Relaxed structures: F-43m InAs(110) on P21/c SrNb2O6(010)

3 cells of InAs(110) on 1 of SrNb2O6(010), with [1-1-2] along [100]; the film is strained by +4.4% and +3.0% in the plane and −2.4% along its normal. The learned potential PET-MAD placed the film on the substrate, for up to three pairs of terminations. DFT then relaxed up to 6 Å on each side of the interface, with the rest of the substrate held and the rest of the film rigid, and the same atoms of each slab alone.

The strained slab of F-43m InAs(110) alone (33 As and 33 In atoms), relaxed in r2SCAN+rVV10:
66
Lattice="7.6884 0 0 0.068 11.0025 0 0 0 34.56" pbc="T T F"
As 6.883 2.953 6.569
As 1.78 6.62 6.569
As 4.366 10.287 6.569
In 6.6 0.405 7.281
In 1.497 4.072 7.281
In 4.082 7.739 7.28
In 3.124 0.142 8.793
In 5.709 3.809 8.792
In 0.606 7.476 8.792
As 3.188 2.849 8.881
As 5.774 6.517 8.881
As 0.671 10.184 8.881
In 6.953 0.152 10.994
As 6.997 2.873 10.954
In 1.85 3.82 10.994
As 1.894 6.541 10.954
In 4.435 7.487 10.994
As 4.48 10.208 10.954
In 3.118 0.146 13.074
As 3.177 2.86 13.074
In 5.703 3.814 13.074
As 5.763 6.528 13.074
In 0.6 7.481 13.074
As 0.66 10.195 13.074
In 6.962 0.146 15.176
As 7.022 2.86 15.175
In 1.859 3.814 15.176
As 1.919 6.528 15.175
In 4.444 7.481 15.176
As 4.504 10.195 15.175
In 3.118 0.146 17.277
As 3.177 2.86 17.276
In 5.703 3.814 17.277
As 5.763 6.528 17.276
In 0.6 7.481 17.277
As 0.66 10.195 17.276
In 6.962 0.146 19.378
As 7.022 2.86 19.378
In 1.859 3.814 19.378
As 1.919 6.528 19.378
In 4.444 7.481 19.378
As 4.504 10.195 19.378
In 3.118 0.146 21.479
As 3.177 2.86 21.479
In 5.703 3.814 21.479
As 5.763 6.528 21.479
In 0.6 7.481 21.479
As 0.66 10.195 21.479
In 6.954 0.154 23.552
As 7 2.877 23.599
In 1.851 3.822 23.552
As 1.897 6.545 23.599
In 4.437 7.49 23.552
As 4.482 10.212 23.599
As 3.2 2.853 25.67
As 5.786 6.521 25.67
As 0.683 10.188 25.67
In 3.126 0.149 25.755
In 5.712 3.816 25.755
In 0.609 7.484 25.755
In 6.621 0.414 27.27
In 1.518 4.081 27.27
In 4.104 7.749 27.27
As 6.896 2.967 27.978
As 1.794 6.634 27.978
As 4.379 10.302 27.978
